Relaxed structures from a DFT study of Cr on Zr's site in free-standing monolayer 1T-ZrS2

They can include metastable forms and reference structures, such as a clean host or a free molecule. Learned potentials proposed many of the starting structures, and made any amorphous part.

A slab (CrS72Zr35, charge +1, net moment 3 μB), relaxed in r2SCAN+rVV10:
108
Lattice="22.0701 0 0 -11.035 19.1132 0 0 0 19" pbc="T T F"
S 7.352 4.241 8.03
S 11.037 4.239 8.03
S 14.722 4.241 8.032
S 9.193 7.435 8.031
S 12.881 7.434 8.031
S 11.036 10.625 8.034
S 1.748 1.006 8.09
S 5.496 1.042 8.05
S 9.192 1.044 8.051
S 12.883 1.044 8.053
S 16.577 1.041 8.053
S 20.322 1.006 8.091
S 0.001 4.243 8.064
S 3.654 4.234 8.05
S 18.42 4.233 8.052
S -1.825 7.428 8.078
S 1.828 7.429 8.078
S 5.503 7.434 8.052
S 16.57 7.432 8.052
S -3.667 10.622 8.077
S 0.002 10.617 8.09
S 3.671 10.623 8.079
S 7.349 10.63 8.055
S 14.724 10.629 8.053
S -5.512 13.814 8.079
S -1.836 13.801 8.09
S 1.841 13.801 8.092
S 5.514 13.814 8.083
S 9.194 13.83 8.055
S 12.878 13.83 8.054
S -7.358 16.987 8.065
S -3.685 16.977 8.079
S 0.003 16.975 8.078
S 3.689 16.976 8.082
S 7.359 16.987 8.069
S 11.036 17.092 8.092
Cr 0.002 -0.002 9.503
Zr 3.594 -0.002 9.501
Zr -1.794 3.108 9.501
Zr 1.798 3.11 9.5
Zr 5.495 3.169 9.461
Zr 9.19 3.178 9.469
Zr 12.884 3.177 9.47
Zr 16.58 3.169 9.463
Zr -3.662 6.342 9.5
Zr 0.001 6.34 9.537
Zr 3.666 6.343 9.499
Zr 7.35 6.365 9.469
Zr 11.037 6.368 9.462
Zr 14.724 6.365 9.47
Zr -1.838 9.544 9.527
Zr 1.842 9.544 9.527
Zr -5.516 9.554 9.499
Zr 5.519 9.554 9.501
Zr 9.197 9.564 9.472
Zr 12.876 9.564 9.472
Zr -3.685 12.744 9.527
Zr 0.002 12.74 9.535
Zr 3.688 12.744 9.531
Zr -7.37 12.765 9.501
Zr 7.373 12.766 9.503
Zr 11.036 12.769 9.466
Zr -5.541 15.94 9.538
Zr -1.846 15.931 9.527
Zr 1.848 15.931 9.53
Zr 5.544 15.939 9.542
Zr -9.237 15.999 9.503
Zr 9.24 16 9.506
Zr -3.706 19.111 9.498
Zr 0.002 19.111 9.499
Zr 3.71 19.111 9.502
Zr 7.443 19.111 9.505
S 0.002 2.018 10.914
S 3.68 2.122 10.936
S 7.351 2.132 10.919
S 11.036 2.133 10.92
S 14.722 2.132 10.921
S 18.394 2.122 10.938
S -1.841 5.279 10.949
S 1.845 5.279 10.948
S 5.525 5.295 10.919
S 9.198 5.307 10.907
S 12.875 5.307 10.908
S 16.549 5.295 10.92
S -3.686 8.48 10.946
S 3.689 8.479 10.946
S 7.368 8.485 10.921
S 11.037 8.49 10.909
S 14.706 8.486 10.921
S -5.531 11.676 10.946
S 5.534 11.675 10.949
S 9.21 11.678 10.923
S 12.864 11.679 10.922
S -7.38 14.874 10.95
S 11.037 14.864 10.94
S -9.285 18.102 10.914
S -5.537 18.067 10.948
S -1.844 18.064 10.946
S 1.846 18.064 10.948
S 9.289 18.102 10.916
S 0.001 8.485 10.967
S -1.843 11.674 10.967
S 1.845 11.674 10.969
S -3.683 14.867 10.967
S 0.001 14.869 10.968
S 3.685 14.867 10.97
S 7.384 14.874 10.953
S 5.54 18.066 10.953

A slab (CrS72Zr35, charge +2, net moment 2 μB), relaxed in HSE06:
108
Lattice="22.0655 0 0 -11.0328 19.1093 0 0 0 19" pbc="T T F"
S 12.833 13.772 7.847
S -5.511 13.779 7.933
S -7.27 17.105 7.933
S -3.673 10.584 8.013
S 11.006 10.619 8.044
S 14.688 10.621 8.01
S -1.82 13.783 7.98
S 1.848 13.778 8.019
S 5.5 13.779 8.033
S 9.151 13.772 7.981
S -3.625 17.041 7.993
S 0.025 17.015 8.021
S 3.672 17.007 8.038
S 7.282 17.038 8.009
S 10.849 17.189 7.977
S 5.601 1.147 8.08
S 9.235 1.112 8.081
S 12.887 1.092 8.073
S 16.549 1.091 8.058
S 20.231 1.076 8.105
S 18.406 4.219 8.138
S 11.024 4.259 8.134
S 14.699 4.253 8.103
S 1.836 7.35 8.147
S -1.819 7.371 8.093
S 9.173 7.421 8.125
S 12.851 7.432 8.082
S 16.539 7.419 8.063
S 0.01 10.569 8.05
S 3.672 10.57 8.084
S 7.33 10.588 8.087
S 7.334 4.244 8.19
S 5.488 7.373 8.157
S 0.082 4.107 8.287
S 3.56 4.121 8.324
S 1.635 0.659 8.66
Zr 12.824 15.894 9.053
Zr -5.484 15.873 9.308
Zr 9.164 15.913 9.311
Zr -7.356 12.746 9.403
Zr -3.662 12.724 9.401
Zr 0.006 12.717 9.442
Zr 10.997 12.746 9.435
Zr -1.811 15.894 9.396
Zr 1.842 15.899 9.437
Zr 5.496 15.89 9.447
Zr 4.044 0 9.502
Zr 7.519 0.001 9.5
Zr 11.081 0 9.498
Zr 14.672 0 9.498
Zr 18.25 0 9.499
Zr 16.529 3.219 9.548
Zr 14.693 6.393 9.516
Zr 18.359 6.37 9.515
Zr -1.85 9.548 9.479
Zr 1.828 9.532 9.522
Zr 5.505 9.551 9.541
Zr 9.183 9.561 9.519
Zr 12.861 9.578 9.476
Zr 16.538 9.558 9.456
Zr 3.66 12.716 9.48
Zr 7.326 12.739 9.483
Cr 10.537 19.107 9.502
Zr 9.222 3.216 9.601
Zr 12.876 3.21 9.559
Zr -0.035 6.363 9.565
Zr 3.677 6.363 9.596
Zr 7.371 6.385 9.597
Zr 11.039 6.392 9.555
Zr 5.549 3.237 9.691
Zr 20.197 3.196 9.687
Zr 1.792 3.214 9.949
S -9.397 18.451 10.346
S -7.473 14.989 10.677
S 11.114 15.001 10.712
S -5.544 11.736 10.841
S -3.699 14.866 10.808
S -3.703 8.521 10.911
S 11.043 8.54 10.947
S 14.705 8.538 10.913
S -1.86 11.689 10.873
S 1.817 11.677 10.914
S 5.505 11.691 10.934
S 9.213 11.738 10.906
S 12.869 11.758 10.852
S -0.009 14.851 10.862
S 3.666 14.857 10.893
S 7.372 14.89 10.86
S -5.431 17.962 10.921
S -1.796 17.998 10.916
S 1.854 18.018 10.923
S 5.515 18.018 10.938
S 9.195 18.032 10.896
S -0.184 1.922 11.025
S 7.409 2.069 11.006
S 11.058 2.095 10.975
S 14.705 2.102 10.958
S 18.314 2.071 10.987
S -1.883 5.337 11.017
S 9.213 5.326 11.017
S 12.881 5.331 10.977
S 16.532 5.329 10.963
S -0.027 8.49 10.954
S 3.655 8.49 10.988
S 7.359 8.526 10.985
S 3.765 2.006 11.068
S 5.522 5.331 11.067
S 1.799 5.339 11.153

A slab (CrS72Zr35, charge +2, net moment 2 μB), relaxed in HSE06:
108
Lattice="22.0655 0 0 -11.0328 19.1093 0 0 0 19" pbc="T T F"
S 1.742 1.007 7.931
S 5.58 1.091 7.927
S 3.73 4.286 7.932
S 7.434 4.292 8.013
S 18.247 4.333 8.013
S 12.876 13.631 8.003
S -7.409 16.981 8.046
S 7.377 17.001 8.029
S 9.199 1.062 8.06
S 12.872 1.087 8.087
S 16.553 1.101 8.09
S 20.354 1.079 8.116
S -0.034 4.199 8.06
S 11.067 4.275 8.114
S -1.88 7.421 8.133
S 1.822 7.419 8.068
S 5.518 7.434 8.061
S 9.235 7.446 8.113
S -3.707 10.599 8.149
S -0.015 10.61 8.094
S 3.668 10.609 8.071
S 7.376 10.603 8.084
S -5.544 13.77 8.128
S -1.851 13.792 8.093
S 1.825 13.794 8.077
S 5.517 13.802 8.051
S 9.227 13.784 8.084
S -3.693 16.978 8.064
S -0.009 16.982 8.072
S 3.679 16.988 8.052
S 11.107 17.09 8.106
S 14.709 4.277 8.166
S 12.889 7.442 8.199
S 16.527 7.434 8.19
S 11.058 10.598 8.162
S 14.702 10.596 8.188
Zr 3.738 0.104 9.235
Zr 1.959 3.181 9.246
Zr 12.873 15.645 9.243
Cr 10.967 19.068 9.224
Zr 19.984 3.327 9.262
Zr 5.578 3.221 9.376
Zr 9.206 3.189 9.498
Zr 0.012 6.354 9.502
Zr 3.691 6.397 9.496
Zr 7.364 6.379 9.498
Zr -1.82 9.564 9.534
Zr 1.835 9.55 9.506
Zr 5.517 9.567 9.493
Zr 0.005 12.743 9.534
Zr 3.67 12.737 9.498
Zr 7.339 12.749 9.47
Zr -3.66 12.751 9.533
Zr -5.523 15.943 9.495
Zr -1.844 15.923 9.505
Zr 1.833 15.92 9.499
Zr 5.514 15.924 9.472
Zr 9.183 15.94 9.485
Zr -3.646 19.107 9.493
Zr 0.012 19.104 9.494
Zr 3.679 19.091 9.474
Zr 7.366 19.094 9.492
Zr 12.84 3.184 9.561
Zr 16.453 3.165 9.609
Zr 11.032 6.37 9.597
Zr -3.711 6.452 9.631
Zr 9.177 9.528 9.558
Zr 16.544 9.552 9.614
Zr -7.301 12.671 9.627
Zr 10.967 12.667 9.602
Zr 14.689 6.369 9.659
Zr 12.859 9.538 9.657
S 3.741 2.155 10.747
S 1.845 5.179 10.844
S -5.625 18.117 10.836
S 9.319 18.116 10.758
S 7.33 2.134 10.881
S 18.473 2.158 10.881
S -1.834 5.197 10.904
S 5.514 5.28 10.882
S 0.013 8.453 10.948
S 3.675 8.47 10.931
S 1.848 11.669 10.942
S 5.519 11.685 10.922
S -7.454 14.929 10.891
S -3.707 14.896 10.944
S -0.004 14.875 10.942
S 3.696 14.873 10.915
S 7.375 14.887 10.909
S 11.109 14.922 10.868
S 1.846 18.046 10.924
S -1.861 18.057 10.93
S 5.548 18.051 10.912
S -9.493 18.807 10.949
S 0.518 1.468 10.956
S 11.013 2.105 10.956
S 14.697 2.078 10.991
S 9.162 5.29 10.961
S 12.847 5.282 11.039
S 16.56 5.288 11.036
S -3.652 8.506 11.041
S 7.329 8.486 10.954
S 10.996 8.487 11.038
S -5.494 11.697 11.039
S -1.833 11.682 10.969
S 9.149 11.691 10.987
S 12.859 11.701 11.031
S 14.718 8.499 11.073

A slab (CrS72Zr35, charge +2, net moment 4 μB), relaxed in HSE06:
108
Lattice="22.0655 0 0 -11.0328 19.1093 0 0 0 19" pbc="T T F"
S 5.665 1.177 7.675
S 12.843 13.621 7.743
S 20.236 1.046 7.772
S 16.499 1.089 7.846
S 3.746 4.285 7.815
S 18.244 4.323 7.75
S -7.415 17.014 7.779
S -3.664 17 7.823
S 7.359 16.969 7.843
S 9.215 1.094 7.873
S 12.86 1.089 7.888
S 0.024 4.187 7.856
S 7.407 4.292 7.895
S 11.044 4.283 7.939
S 14.678 4.282 7.927
S -1.856 7.414 7.91
S 1.841 7.417 7.903
S 5.525 7.434 7.93
S 16.527 7.429 7.944
S -3.695 10.594 7.912
S -0.001 10.604 7.902
S 3.674 10.611 7.918
S 7.366 10.612 7.937
S 14.691 10.59 7.942
S -5.54 13.766 7.859
S -1.837 13.784 7.87
S 1.836 13.787 7.898
S 5.514 13.802 7.903
S 9.2 13.79 7.908
S 0.005 16.987 7.871
S 3.68 16.975 7.877
S 1.68 0.964 7.994
S 9.214 7.443 7.959
S 12.866 7.441 7.986
S 11.033 10.593 7.963
S 11.068 17.174 7.995
Zr 3.898 0.161 8.893
Zr 12.835 15.663 8.946
Zr 20 3.251 8.957
Zr 1.997 3.213 9.12
Zr 18.402 0.019 9.206
Cr 21.842 0.092 9.241
Zr -5.537 15.936 9.2
Zr 16.456 3.168 9.337
Zr 5.621 3.27 9.323
Zr -0.009 6.333 9.312
Zr 3.679 6.431 9.349
Zr -1.826 9.554 9.322
Zr 1.826 9.554 9.339
Zr 5.517 9.587 9.344
Zr -3.666 12.747 9.295
Zr 0.005 12.738 9.341
Zr 3.673 12.747 9.344
Zr 7.336 12.777 9.333
Zr -1.838 15.908 9.273
Zr 1.841 15.917 9.312
Zr 5.526 15.939 9.331
Zr 9.217 15.972 9.277
Zr -3.583 19.094 9.28
Zr 0.039 19.102 9.297
Zr 3.688 19.085 9.289
Zr 9.23 3.199 9.355
Zr 12.851 3.186 9.359
Zr -3.702 6.419 9.382
Zr 7.38 6.409 9.376
Zr 11.043 6.379 9.427
Zr 14.696 6.373 9.418
Zr 9.179 9.548 9.394
Zr 12.863 9.545 9.434
Zr 16.546 9.547 9.362
Zr -7.314 12.68 9.361
Zr 10.965 12.679 9.389
S 3.735 2.05 10.576
S 18.451 2.171 10.62
S -1.847 5.154 10.649
S 11.136 14.92 10.649
S -7.464 14.955 10.599
S -5.636 18.129 10.558
S 7.353 2.102 10.732
S 1.842 5.197 10.698
S -1.857 11.68 10.75
S -3.735 14.904 10.686
S -0.023 14.875 10.739
S 7.387 14.905 10.748
S -1.858 18.04 10.726
S 1.837 18.047 10.74
S 5.542 18.082 10.709
S 9.18 18.119 10.67
S 11.032 2.1 10.776
S 14.712 2.1 10.77
S 5.51 5.296 10.773
S 9.182 5.297 10.814
S 12.871 5.288 10.834
S 16.562 5.281 10.786
S -0.008 8.443 10.753
S -3.666 8.488 10.796
S 3.664 8.484 10.785
S 7.336 8.503 10.814
S 14.728 8.502 10.836
S -5.509 11.703 10.78
S 1.828 11.671 10.77
S 5.513 11.692 10.779
S 9.173 11.702 10.814
S 12.878 11.714 10.797
S 3.679 14.878 10.755
S 0.116 1.911 10.949
S 11.018 8.502 10.851
S 0.916 0.136 11.325

A slab (CrS72Zr35, charge +2, net moment 2 μB), relaxed in HSE06:
108
Lattice="22.0655 0 0 -11.0328 19.1093 0 0 0 19" pbc="T T F"
S 5.663 1.176 7.655
S 18.242 4.326 7.741
S 20.274 1.032 7.818
S 9.213 1.094 7.848
S 16.504 1.091 7.833
S 3.751 4.294 7.787
S 12.843 13.623 7.752
S -7.422 17.013 7.784
S -3.671 16.996 7.812
S 7.365 16.964 7.839
S 12.858 1.091 7.863
S 0.022 4.184 7.855
S 7.412 4.298 7.868
S 11.047 4.288 7.916
S 14.682 4.286 7.913
S -1.857 7.414 7.906
S 1.839 7.419 7.891
S 5.526 7.438 7.911
S 9.218 7.448 7.942
S 16.529 7.433 7.941
S -3.697 10.595 7.91
S -0.005 10.603 7.892
S 3.672 10.611 7.904
S 7.368 10.614 7.925
S 14.692 10.594 7.944
S -5.545 13.767 7.862
S -1.842 13.783 7.861
S 1.832 13.784 7.882
S 5.514 13.8 7.889
S 9.203 13.798 7.914
S 0.001 16.984 7.85
S 3.68 16.971 7.855
S 1.671 0.97 8.01
S 12.87 7.446 7.977
S 11.036 10.597 7.96
S 11.068 17.175 8.023
Zr 3.897 0.166 8.882
Zr 19.992 3.256 8.952
Zr 12.834 15.661 8.962
Zr 2.019 3.23 9.097
Zr 18.405 0.011 9.204
Zr -5.539 15.939 9.202
Cr 21.871 0.071 9.314
Zr 9.234 3.2 9.327
Zr 12.852 3.186 9.337
Zr 16.454 3.165 9.328
Zr 5.632 3.273 9.296
Zr -0.008 6.333 9.303
Zr 3.685 6.442 9.333
Zr -1.826 9.555 9.319
Zr 1.825 9.557 9.326
Zr 5.519 9.593 9.329
Zr -3.667 12.749 9.292
Zr 0.004 12.74 9.329
Zr 3.673 12.749 9.329
Zr 7.337 12.782 9.323
Zr -1.84 15.909 9.26
Zr 1.839 15.917 9.292
Zr 5.524 15.939 9.316
Zr 9.214 15.981 9.304
Zr -3.582 19.095 9.259
Zr 0.04 19.102 9.271
Zr 3.69 19.084 9.261
Zr -3.704 6.422 9.379
Zr 7.383 6.412 9.355
Zr 11.044 6.381 9.41
Zr 14.696 6.373 9.41
Zr 12.863 9.546 9.432
Zr 16.545 9.548 9.363
Zr 9.179 9.55 9.384
Zr -7.315 12.681 9.368
Zr 10.961 12.68 9.391
S -5.633 18.139 10.549
S 3.747 2.066 10.559
S 18.448 2.172 10.614
S -1.846 5.152 10.644
S -7.46 14.955 10.609
S 7.357 2.107 10.708
S 1.85 5.197 10.684
S -0.005 8.443 10.744
S -1.854 11.682 10.744
S -3.731 14.908 10.681
S -0.023 14.878 10.724
S 3.673 14.879 10.739
S 7.37 14.899 10.748
S 11.135 14.912 10.664
S -1.857 18.045 10.706
S 1.834 18.049 10.715
S 5.526 18.08 10.695
S 9.143 18.108 10.691
S 11.031 2.101 10.752
S 14.706 2.096 10.751
S 5.515 5.298 10.751
S 9.182 5.295 10.792
S 12.868 5.285 10.818
S 16.56 5.28 10.778
S -3.664 8.488 10.794
S 3.665 8.486 10.772
S 7.334 8.501 10.799
S 11.016 8.498 10.841
S 14.727 8.499 10.833
S -5.506 11.703 10.783
S 1.828 11.672 10.758
S 5.509 11.692 10.766
S 9.166 11.698 10.81
S 12.877 11.711 10.8
S 0.144 1.86 11.007
S 1 0.116 11.345

A slab (CrS72Zr35, charge +1, net moment 3 μB), relaxed in HSE06:
108
Lattice="22.0655 0 0 -11.0328 19.1093 0 0 0 19" pbc="T T F"
S 18.248 4.336 7.933
S 12.879 13.636 7.938
S 1.793 1.035 7.997
S 5.558 1.084 8.004
S 16.523 1.089 8.021
S 20.322 1.062 7.991
S 3.719 4.273 8.003
S 7.423 4.286 8.026
S 5.497 13.801 8.049
S 9.205 13.763 8.022
S 3.668 16.97 8.049
S 7.346 16.98 7.97
S 11.082 17.065 7.992
S 9.185 1.053 8.074
S 12.858 1.07 8.064
S 0.023 4.199 8.065
S 11.053 4.266 8.081
S 14.695 4.275 8.096
S -1.855 7.423 8.119
S 1.827 7.415 8.096
S 5.505 7.429 8.074
S 9.221 7.44 8.082
S 12.883 7.438 8.136
S 16.538 7.437 8.135
S -3.692 10.608 8.131
S -0.007 10.613 8.109
S 3.659 10.61 8.086
S 7.356 10.6 8.064
S 11.05 10.588 8.097
S 14.709 10.604 8.136
S -5.533 13.791 8.121
S -1.846 13.797 8.11
S 1.82 13.79 8.096
S -7.387 17.029 8.069
S -3.699 16.984 8.097
S -0.016 16.973 8.086
Zr 19.996 3.266 9.141
Zr 12.826 15.683 9.147
Cr 11.002 19.092 9.311
Zr 18.469 0.004 9.373
Zr 3.704 0.105 9.361
Zr 1.942 3.157 9.359
Zr 5.566 3.214 9.416
Zr 9.237 15.992 9.374
Zr 7.377 0 9.53
Zr 9.204 3.187 9.495
Zr 12.844 3.176 9.511
Zr 16.462 3.153 9.515
Zr 0.004 6.332 9.527
Zr 3.689 6.39 9.53
Zr 7.362 6.377 9.495
Zr 1.836 9.543 9.528
Zr 9.173 9.535 9.512
Zr -1.822 9.557 9.531
Zr 5.519 9.573 9.494
Zr 3.678 12.744 9.516
Zr 10.961 12.679 9.517
Zr -3.667 12.754 9.532
Zr 7.345 12.777 9.452
Zr -5.548 15.947 9.529
Zr -1.851 15.928 9.529
Zr 1.842 15.923 9.516
Zr 5.542 15.939 9.483
Zr 0.017 19.103 9.494
Zr 3.705 19.081 9.451
Zr -3.7 6.426 9.583
Zr 11.035 6.371 9.55
Zr 14.695 6.364 9.586
Zr 12.859 9.544 9.587
Zr 16.541 9.55 9.564
Zr -7.317 12.691 9.586
Zr 0.006 12.743 9.558
S 3.778 2.182 10.842
S 18.471 2.157 10.793
S -1.855 5.151 10.847
S 11.101 14.916 10.797
S 9.275 18.094 10.751
S 7.357 2.143 10.912
S 11.032 2.115 10.94
S 14.714 2.093 10.937
S 1.839 5.214 10.902
S 5.534 5.301 10.911
S 9.182 5.301 10.944
S 7.348 8.497 10.941
S 5.532 11.688 10.922
S 9.168 11.695 10.938
S -7.498 14.925 10.851
S 3.702 14.877 10.926
S 7.408 14.897 10.864
S -5.599 18.096 10.903
S 1.855 18.056 10.921
S 5.573 18.077 10.863
S 12.858 5.286 10.983
S 16.553 5.275 10.966
S -3.669 8.487 11.002
S 0 8.453 10.959
S 3.683 8.482 10.952
S 11.007 8.492 10.983
S 14.711 8.492 11.011
S -5.516 11.687 11.003
S -1.846 11.674 10.974
S 1.847 11.669 10.961
S 12.845 11.697 10.968
S -3.712 14.883 10.96
S -0.004 14.875 10.961
S -1.846 18.058 10.952
S 0.546 1.512 11.065
S -9.453 18.83 11.067

A slab (CrS72Zr35, net moment 4 μB), relaxed in HSE06:
108
Lattice="22.0655 0 0 -11.0328 19.1093 0 0 0 19" pbc="T T F"
S 7.351 4.244 8.039
S 11.032 4.241 8.04
S 14.714 4.244 8.041
S 9.188 7.434 8.039
S 12.876 7.433 8.039
S 11.031 10.621 8.038
S 1.754 1.015 8.099
S 5.496 1.046 8.057
S 9.189 1.048 8.06
S 12.876 1.048 8.062
S 16.566 1.046 8.059
S 20.309 1.015 8.096
S -0.001 4.249 8.075
S 3.652 4.24 8.059
S 18.41 4.238 8.06
S -1.827 7.43 8.09
S 1.825 7.431 8.089
S 5.5 7.434 8.061
S 16.563 7.433 8.062
S -3.668 10.621 8.085
S -0.001 10.617 8.098
S 3.666 10.622 8.086
S 7.345 10.627 8.06
S 14.719 10.627 8.059
S -5.511 13.812 8.085
S -1.838 13.801 8.097
S 1.837 13.801 8.098
S 5.509 13.812 8.087
S 9.187 13.825 8.055
S 12.875 13.826 8.055
S -7.354 16.987 8.071
S -3.685 16.976 8.085
S 0 16.975 8.085
S 3.683 16.976 8.088
S 7.351 16.985 8.071
S 11.031 17.083 8.095
Cr 0 0 9.499
Zr 3.593 0 9.501
Zr 7.325 0 9.498
Zr 11.033 0 9.5
Zr 14.741 0 9.503
Zr 18.472 0 9.499
Zr -1.795 3.11 9.503
Zr 1.797 3.113 9.502
Zr 5.492 3.17 9.459
Zr 9.186 3.179 9.472
Zr 12.88 3.179 9.473
Zr 16.574 3.171 9.462
Zr -3.662 6.343 9.503
Zr 0 6.341 9.542
Zr 3.663 6.344 9.502
Zr 7.347 6.365 9.472
Zr 11.033 6.37 9.465
Zr 14.72 6.366 9.474
Zr -1.84 9.545 9.53
Zr 1.84 9.545 9.529
Zr -5.516 9.554 9.499
Zr 5.517 9.555 9.499
Zr 9.193 9.564 9.471
Zr 12.872 9.565 9.47
Zr -3.687 12.744 9.526
Zr 0 12.739 9.535
Zr 3.686 12.743 9.528
Zr -7.37 12.766 9.497
Zr 7.37 12.765 9.499
Zr 11.032 12.768 9.458
Zr -5.542 15.939 9.536
Zr -1.847 15.93 9.527
Zr 1.846 15.93 9.529
Zr 5.54 15.938 9.539
Zr -9.238 15.999 9.497
Zr 9.234 15.997 9.498
S 0.002 2.026 10.905
S 3.682 2.124 10.928
S 7.349 2.133 10.912
S 11.033 2.134 10.915
S 14.718 2.134 10.914
S 18.388 2.123 10.928
S -1.842 5.283 10.944
S 1.845 5.284 10.945
S 5.524 5.296 10.913
S 9.196 5.309 10.902
S 12.871 5.309 10.903
S 16.544 5.296 10.915
S -3.687 8.482 10.941
S 3.689 8.482 10.94
S 7.366 8.487 10.914
S 11.034 8.492 10.901
S 14.701 8.489 10.914
S -5.53 11.676 10.938
S 5.533 11.674 10.939
S 9.208 11.679 10.911
S 12.86 11.679 10.91
S -7.377 14.871 10.939
S 7.38 14.87 10.941
S 11.034 14.86 10.925
S -9.276 18.094 10.904
S -5.533 18.063 10.941
S -1.844 18.061 10.938
S 1.844 18.061 10.94
S 5.537 18.063 10.942
S 9.278 18.094 10.902
S 0.002 8.488 10.962
S -1.843 11.676 10.961
S 1.844 11.675 10.961
S -3.681 14.865 10.959
S 0.001 14.868 10.96
S 3.684 14.865 10.961

A slab (CrS72Zr35, net moment 2 μB), relaxed in HSE06:
108
Lattice="22.0655 0 0 -11.0328 19.1093 0 0 0 19" pbc="T T F"
S 7.351 4.245 8.038
S 11.033 4.242 8.037
S 14.715 4.245 8.038
S 9.189 7.437 8.039
S 12.876 7.436 8.039
S 11.033 10.623 8.042
S 1.756 1.012 8.097
S 5.498 1.045 8.058
S 9.189 1.047 8.06
S 12.877 1.047 8.06
S 16.568 1.045 8.058
S 20.309 1.012 8.097
S 0 4.247 8.068
S 3.655 4.238 8.056
S 18.41 4.238 8.056
S -1.828 7.432 8.083
S 1.827 7.432 8.083
S 5.503 7.436 8.059
S 16.563 7.436 8.059
S -3.669 10.624 8.086
S 0 10.62 8.096
S 3.669 10.624 8.086
S 7.346 10.63 8.063
S 14.719 10.63 8.063
S -5.512 13.813 8.091
S -1.838 13.801 8.1
S 1.838 13.801 8.1
S 5.512 13.813 8.091
S 9.19 13.826 8.062
S 12.876 13.826 8.062
S -7.353 16.985 8.075
S -3.685 16.975 8.089
S 0 16.974 8.087
S 3.685 16.975 8.089
S 7.353 16.984 8.075
S 11.033 17.081 8.097
Cr 0 0.001 9.5
Zr 3.595 0.002 9.501
Zr 7.326 0.002 9.5
Zr 11.033 0.002 9.499
Zr 14.74 0.002 9.5
Zr 18.471 0.002 9.501
Zr -1.797 3.113 9.497
Zr 1.797 3.113 9.497
Zr 5.492 3.172 9.46
Zr 9.186 3.181 9.47
Zr 12.879 3.181 9.47
Zr 16.573 3.172 9.46
Zr -3.663 6.345 9.496
Zr 0 6.343 9.531
Zr 3.663 6.345 9.496
Zr 7.346 6.367 9.47
Zr 11.033 6.371 9.463
Zr 14.719 6.367 9.47
Zr -1.84 9.547 9.525
Zr 1.839 9.547 9.525
Zr -5.516 9.556 9.5
Zr 5.516 9.556 9.501
Zr 9.193 9.566 9.474
Zr 12.872 9.566 9.474
Zr -3.686 12.745 9.53
Zr 0 12.742 9.536
Zr 3.687 12.745 9.53
Zr -7.37 12.767 9.505
Zr 7.37 12.767 9.505
Zr 11.033 12.77 9.466
Zr -5.541 15.941 9.542
Zr -1.847 15.932 9.53
Zr 1.846 15.932 9.53
Zr 5.541 15.941 9.542
Zr -9.236 15.999 9.504
Zr 9.235 16 9.504
S 0 2.033 10.904
S 3.679 2.129 10.927
S 7.349 2.138 10.912
S 11.033 2.138 10.913
S 14.717 2.138 10.912
S 18.387 2.129 10.927
S -1.842 5.287 10.938
S 1.842 5.287 10.938
S 5.521 5.3 10.911
S 9.195 5.311 10.9
S 12.87 5.311 10.9
S 16.544 5.3 10.911
S -3.686 8.483 10.937
S 3.686 8.483 10.937
S 7.364 8.489 10.915
S 11.033 8.493 10.903
S 14.701 8.489 10.915
S -5.53 11.677 10.942
S 5.53 11.677 10.942
S 9.206 11.68 10.917
S 12.859 11.68 10.916
S -7.378 14.875 10.945
S 7.378 14.875 10.946
S 11.033 14.864 10.931
S -9.277 18.101 10.904
S -5.534 18.068 10.944
S -1.843 18.065 10.94
S 1.843 18.065 10.94
S 5.534 18.068 10.944
S 9.277 18.1 10.904
S 0 8.489 10.956
S -1.843 11.676 10.961
S 1.843 11.676 10.961
S -3.681 14.868 10.963
S 0 14.87 10.962
S 3.681 14.868 10.963
